Relaxed structures: PtSeS on MoS2

In the stack, the two sheets are strained by up to about 3% to share a cell.

The stack (Mo4Pt3S11Se3), relaxed in r2SCAN+rVV10:
21
Lattice="6.2975 0 0 -3.1487 5.4538 0 0 0 23.0092" pbc="T T F"
S 0 1.818 6.989
S 3.149 1.818 6.99
S -1.575 4.544 6.99
S 1.574 4.545 6.99
Mo 3.147 0 8.556
Mo -1.574 2.726 8.556
Mo 1.575 2.728 8.555
Mo 3.148 5.453 8.555
S 0.005 1.817 10.116
S 3.15 1.818 10.126
S -1.576 4.542 10.123
S 1.57 4.548 10.12
S 2.412 0.173 13.445
S 2.412 3.801 13.447
S -0.748 1.989 13.452
Pt 0.311 0.17 14.654
Pt 3.46 1.988 14.66
Pt 0.311 3.807 14.655
Se 4.51 0.169 15.994
Se 1.358 1.988 15.994
Se -1.788 3.807 15.994
